Relaxed surfaces of Pd3SnAu4Cu2 (Pmmm)

Miller indices refer to the conventional cell with roughly a = 4.0 Å, b = 3.9 Å, c = 19.6 Å. A slab's termination, or an adsorbate's site, needn't be the most stable one. Unless it was free, the lattice is the bulk crystal's, which may come from another functional.

A (001) slab (8 Au, 4 Cu, 6 Pd and 2 Sn atoms), relaxed in r2SCAN+rVV10 with the first 8 atoms held:
20
Lattice="3.9656 0 0 0 4.0543 0 0 0 31.5177" pbc="T T F"
Cu 1.983 0 12.475
Cu 0 2.027 12.476
Au 0 0 14.214
Au 1.983 2.027 14.252
Au 0 2.027 16.297
Pd 1.983 0 16.36
Pd 1.983 2.027 18.346
Sn 0 0 18.372
Au 0 0 7.162
Au 1.983 2.027 7.168
Cu 1.983 0 8.896
Cu 0 2.027 8.894
Au 0 0 10.685
Au 1.983 2.027 10.701
Pd 1.983 0 20.337
Pd 0 2.027 20.333
Sn 0 0 22.308
Pd 1.983 2.027 22.314
Pd 1.983 0 24.21
Au 0 2.027 24.378

A (115) slab (40 Au, 20 Cu, 30 Pd and 10 Sn atoms), relaxed in r2SCAN+rVV10:
100
Lattice="5.6713 0 0 2.5218 23.9322 0 0 0 23.8179" pbc="T T F"
Au 2.567 19.078 7.078
Au 5.403 19.071 7.13
Au 6.762 21.529 7.134
Cu 4.012 16.787 7.241
Cu 6.882 16.78 7.238
Sn 2.739 0.145 7.313
Au 2.636 14.527 7.252
Au 5.473 14.546 7.254
Pd 3.924 21.609 7.297
Pd 5.564 0.072 7.388
Pd 1.317 2.543 7.429
Pd 4.163 2.56 7.438
Sn 5.551 4.985 7.408
Pd 2.709 5.012 7.493
Au 4.032 7.495 7.47
Au 2.649 10.004 7.47
Au 5.492 9.996 7.475
Cu 4.085 12.229 7.465
Cu 6.896 12.225 7.467
Pd 1.195 7.466 7.563
Cu 4.064 15.116 9.435
Cu 6.911 15.114 9.437
Au 5.458 17.349 9.391
Au 2.619 17.403 9.413
Au 3.994 19.867 9.498
Pd 6.831 19.937 9.524
Au 2.673 12.847 9.624
Au 5.506 12.85 9.631
Sn 2.524 22.382 9.584
Pd 5.377 22.374 9.576
Pd 1.37 0.874 9.668
Pd 4.203 0.887 9.67
Sn 2.755 3.307 9.66
Pd 5.594 3.32 9.721
Cu 1.274 10.57 9.676
Cu 4.087 10.571 9.681
Au 1.291 5.811 9.821
Pd 4.142 5.775 9.781
Au 2.693 8.302 9.85
Au 5.52 8.339 9.865
Au 2.676 15.616 11.622
Au 5.513 15.644 11.646
Cu 4.117 13.39 11.804
Cu 6.95 13.388 11.802
Au 6.892 18.149 11.763
Pd 4.053 18.197 11.796
Pd 2.6 20.636 11.845
Sn 5.438 20.665 11.844
Au 2.71 11.127 11.909
Au 5.546 11.127 11.909
Pd 3.971 23.093 11.909
Pd 6.807 23.093 11.909
Pd 2.82 1.617 11.973
Sn 5.654 1.588 11.974
Pd 1.368 4.056 12.022
Cu 1.304 8.863 12.014
Cu 4.142 8.865 12.016
Au 4.199 4.104 12.055
Au 2.744 6.637 12.196
Au 5.578 6.609 12.172
Au 5.572 13.915 13.953
Au 2.727 13.952 13.967
Au 4.129 16.442 13.997
Pd 6.95 16.478 14.037
Cu 1.333 11.683 14.137
Cu 4.146 11.683 14.142
Pd 5.497 18.933 14.097
Pd 4.05 21.379 14.15
Pd 6.889 21.366 14.148
Au 2.748 9.406 14.194
Au 5.585 9.403 14.187
Sn 2.665 18.946 14.158
Pd 2.565 23.812 14.242
Sn 5.418 23.803 14.234
Pd 4.261 2.316 14.294
Au 1.427 2.386 14.32
Au 2.801 4.85 14.405
Au 5.633 4.904 14.427
Cu 1.356 7.137 14.383
Cu 4.181 7.14 14.381
Au 2.771 12.249 16.348
Au 5.6 12.257 16.343
Pd 4.225 14.787 16.255
Au 7.06 14.758 16.348
Pd 2.711 17.241 16.325
Cu 1.336 10.024 16.353
Cu 4.196 10.028 16.351
Sn 5.54 17.269 16.41
Pd 4.104 19.71 16.388
Pd 6.929 19.693 16.38
Pd 5.528 22.181 16.43
Pd 1.496 0.644 16.52
Sn 2.682 22.108 16.505
Cu 1.409 5.466 16.577
Cu 4.209 5.473 16.58
Au 2.784 7.726 16.566
Au 5.618 7.707 16.564
Au 4.33 0.724 16.684
Au 2.853 3.175 16.74
Au 5.689 3.182 16.688

A (100) slab (24 Au, 12 Cu, 18 Pd and 6 Sn atoms), relaxed in r2SCAN+rVV10 with the first 20 atoms held:
60
Lattice="3.9656 0 0 0 19.2828 0 0 0 24.4158" pbc="T T F"
Pd 1.983 0 11.194
Sn 0 1.966 11.194
Pd 1.983 3.978 11.194
Au 0 6.123 11.194
Cu 1.983 7.862 11.194
Au 0 9.641 11.194
Cu 1.983 11.421 11.194
Au 0 13.159 11.194
Pd 1.983 15.305 11.194
Sn 0 17.317 11.194
Pd 0 0 13.222
Pd 1.983 1.991 13.222
Au 0 4.04 13.222
Au 1.983 6.086 13.222
Cu 0 7.861 13.222
Au 1.983 9.641 13.222
Cu 0 11.422 13.222
Au 1.983 13.197 13.222
Au 0 15.242 13.222
Pd 1.983 17.291 13.222
Au 0 6.122 7.102
Au 0 9.641 7.145
Au 0 13.161 7.102
Pd 1.983 0 7.159
Sn 0 2.007 7.167
Pd 1.983 3.959 7.181
Cu 1.983 7.872 7.245
Cu 1.983 11.411 7.245
Pd 1.983 15.324 7.181
Sn 0 17.276 7.167
Pd 0 0 9.147
Cu 0 7.847 9.136
Cu 0 11.436 9.136
Pd 1.983 1.983 9.17
Au 0 4.044 9.167
Au 1.983 6.068 9.165
Au 1.983 9.641 9.193
Au 1.983 13.215 9.165
Au 0 15.238 9.167
Pd 1.983 17.3 9.17
Pd 1.983 0 15.209
Pd 1.983 4.041 15.234
Au 0 6.136 15.248
Au 0 9.641 15.229
Au 0 13.146 15.248
Pd 1.983 15.242 15.234
Sn 0 1.97 15.306
Cu 1.983 7.872 15.271
Cu 1.983 11.411 15.271
Sn 0 17.313 15.306
Pd 1.983 2.06 17.141
Pd 1.983 17.223 17.141
Pd 0 0 17.157
Cu 0 7.896 17.208
Cu 0 11.387 17.208
Au 0 4.118 17.284
Au 1.983 6.138 17.287
Au 1.983 9.641 17.287
Au 1.983 13.145 17.287
Au 0 15.165 17.284

A (112) slab (32 Au, 16 Cu, 24 Pd and 8 Sn atoms), relaxed in r2SCAN+rVV10 with the first 32 atoms held:
80
Lattice="5.6713 0 0 -0.1255 20.0991 0 0 0 24.8024" pbc="T T F"
Cu 1.386 11.357 10.362
Cu 4.222 11.358 10.362
Pd -0.063 17.389 10.658
Sn 2.773 17.414 10.665
Pd 4.285 3.416 10.982
Au 1.449 3.477 11
Au 0 9.25 11.22
Au 2.836 9.25 11.22
Au 4.222 15.023 11.44
Pd 1.386 15.083 11.458
Pd 0.063 1.111 11.781
Sn 2.898 1.086 11.774
Cu 1.449 7.142 12.077
Cu 4.285 7.143 12.078
Au 0 12.625 12.212
Au 2.836 12.661 12.223
Pd 1.386 18.899 12.58
Pd 4.222 18.899 12.58
Au 0.063 5.039 12.936
Au 2.898 5.075 12.947
Cu 1.449 10.558 13.082
Cu 4.285 10.557 13.082
Sn 0 16.614 13.385
Pd 2.836 16.589 13.378
Pd 1.512 2.617 13.702
Au 4.348 2.677 13.719
Au 0.063 8.45 13.94
Au 2.898 8.45 13.94
Au 1.449 14.223 14.16
Pd 4.285 14.284 14.177
Sn 0.126 0.286 14.494
Pd 2.961 0.311 14.501
Pd 1.377 0.322 7.332
Pd 4.211 0.322 7.31
Au 2.774 6.715 7.533
Au 5.622 6.699 7.56
Cu 4.264 11.949 7.968
Cu 1.313 11.95 7.97
Sn 5.506 18.196 7.969
Pd 2.674 18.154 8.056
Au 4.138 4.312 8.207
Pd 1.327 4.316 8.315
Au -0.04 9.813 8.346
Au 2.796 9.881 8.365
Au 1.331 15.82 8.628
Pd 4.161 15.926 8.759
Sn 5.646 2.008 8.906
Pd 2.819 1.977 9.037
Cu 1.408 7.903 9.404
Cu 4.209 7.905 9.402
Au 2.784 13.526 9.374
Au -0.054 13.552 9.441
Pd 1.327 19.735 9.919
Pd 4.168 19.74 9.908
Au 2.834 5.82 10.246
Au -0.017 5.851 10.259
Cu 1.474 6.369 14.812
Cu 4.346 6.361 14.814
Au 0.062 11.885 14.915
Au 2.913 11.852 14.898
Pd 4.269 18.04 15.342
Pd 1.481 18.024 15.357
Au 2.948 4.182 15.71
Au 0.111 4.214 15.775
Cu 1.487 9.802 15.754
Cu 4.356 9.801 15.755
Pd 0.04 15.754 16.091
Sn 2.888 15.729 16.154
Pd 4.412 1.827 16.389
Au 1.562 1.926 16.526
Au 0.097 7.842 16.819
Au 2.934 7.898 16.817
Pd 1.558 13.415 16.833
Au 4.413 13.416 16.937
Pd 0.073 19.659 17.062
Sn 2.905 19.678 17.107
Cu 1.58 5.766 17.205
Cu 4.303 5.767 17.21
Au 0.116 11.008 17.617
Au 2.939 11.022 17.595
